Relaxed structures from a DFT study of CF3 adsorbed on Rh(111)

They can include metastable forms and reference structures, such as a clean host or a free molecule. Learned potentials proposed many of the starting structures, and made any amorphous part.

A slab (CF3Rh64), relaxed in rev-vdW-DF2 with the first 32 atoms held:
68
Lattice="10.7803 0 0 -5.3901 9.336 0 0 0 22.5" pbc="T T F"
Rh 0 1.556 6
Rh 2.695 1.556 6
Rh 5.39 1.556 6
Rh 8.085 1.556 6
Rh -1.347 3.89 6
Rh 1.347 3.89 6
Rh 4.043 3.89 6
Rh 6.738 3.89 6
Rh -2.695 6.224 6
Rh 0 6.224 6
Rh 2.695 6.224 6
Rh 5.39 6.224 6
Rh -4.043 8.558 6
Rh -1.348 8.558 6
Rh 1.348 8.558 6
Rh 4.043 8.558 6
Rh 1.347 0.778 8.2
Rh 4.043 0.778 8.2
Rh 6.738 0.778 8.2
Rh 9.433 0.778 8.2
Rh 0 3.112 8.2
Rh 2.695 3.112 8.2
Rh 5.39 3.112 8.2
Rh 8.085 3.112 8.2
Rh -1.347 5.446 8.2
Rh 1.347 5.446 8.2
Rh 4.043 5.446 8.2
Rh 6.738 5.446 8.2
Rh -2.695 7.78 8.2
Rh 0 7.78 8.2
Rh 2.695 7.78 8.2
Rh 5.39 7.78 8.2
Rh 5.384 0.004 10.364
Rh 1.342 2.337 10.364
Rh 4.039 2.344 10.368
Rh 6.729 2.344 10.369
Rh 9.426 2.337 10.365
Rh -0.006 4.673 10.365
Rh 2.694 4.673 10.364
Rh 5.385 4.682 10.377
Rh 8.075 4.674 10.363
Rh -1.36 7.005 10.368
Rh 1.349 7.004 10.369
Rh 4.045 7.001 10.377
Rh 6.722 6.999 10.377
Rh -2.706 9.334 10.368
Rh 2.693 9.334 10.368
Rh 5.385 9.334 10.364
Rh -0.008 1.564 12.527
Rh 2.688 1.56 12.533
Rh 5.381 1.558 12.531
Rh 8.076 1.561 12.531
Rh -1.353 3.893 12.527
Rh 1.336 3.893 12.527
Rh 4.029 3.889 12.527
Rh 6.734 3.887 12.53
Rh -2.694 6.228 12.529
Rh -0.009 6.229 12.531
Rh 2.676 6.229 12.529
Rh -4.049 8.57 12.528
Rh -1.353 8.565 12.531
Rh 1.334 8.566 12.532
Rh 4.028 8.572 12.528
Rh 5.383 6.228 12.687
C 5.377 6.232 14.722
F 6.417 5.521 15.266
F 4.239 5.687 15.262
F 5.472 7.491 15.262

A slab (CF3Rh64), relaxed in rev-vdW-DF2 with the first 32 atoms held:
68
Lattice="10.7803 0 0 -5.3901 9.336 0 0 0 22.5" pbc="T T F"
Rh 0 1.556 6
Rh 2.695 1.556 6
Rh 5.39 1.556 6
Rh 8.085 1.556 6
Rh -1.347 3.89 6
Rh 1.347 3.89 6
Rh 4.043 3.89 6
Rh 6.738 3.89 6
Rh -2.695 6.224 6
Rh 0 6.224 6
Rh 2.695 6.224 6
Rh 5.39 6.224 6
Rh -4.043 8.558 6
Rh -1.348 8.558 6
Rh 1.348 8.558 6
Rh 4.043 8.558 6
Rh 1.347 0.778 8.2
Rh 4.043 0.778 8.2
Rh 6.738 0.778 8.2
Rh 9.433 0.778 8.2
Rh 0 3.112 8.2
Rh 2.695 3.112 8.2
Rh 5.39 3.112 8.2
Rh 8.085 3.112 8.2
Rh -1.347 5.446 8.2
Rh 1.347 5.446 8.2
Rh 4.043 5.446 8.2
Rh 6.738 5.446 8.2
Rh -2.695 7.78 8.2
Rh 0 7.78 8.2
Rh 2.695 7.78 8.2
Rh 5.39 7.78 8.2
Rh 5.377 0.002 10.37
Rh 8.086 0.003 10.367
Rh 1.342 2.332 10.365
Rh 4.034 2.332 10.366
Rh 6.732 2.337 10.364
Rh 9.432 2.332 10.37
Rh -0.007 4.671 10.365
Rh 2.689 4.671 10.364
Rh 5.387 4.678 10.37
Rh 8.076 4.676 10.367
Rh -4.047 7.016 10.376
Rh -1.358 7.008 10.364
Rh 1.342 7.006 10.365
Rh 4.042 7.007 10.365
Rh -5.388 9.334 10.377
Rh -2.71 9.334 10.376
Rh -0.013 1.569 12.531
Rh 2.69 1.569 12.525
Rh 5.385 1.563 12.53
Rh 8.073 1.563 12.531
Rh -1.357 3.897 12.531
Rh 1.34 3.898 12.528
Rh 4.035 3.893 12.533
Rh 6.73 3.891 12.53
Rh -2.696 6.22 12.527
Rh -0.005 6.227 12.528
Rh 2.684 6.226 12.528
Rh 5.378 6.224 12.53
Rh -1.347 8.562 12.532
Rh 1.341 8.563 12.531
Rh 4.023 8.562 12.527
Rh -4.05 8.562 12.681
C -4.06 8.565 14.717
F 0.734 0.34 15.258
F 6.053 7.493 15.255
F -2.801 8.523 15.262
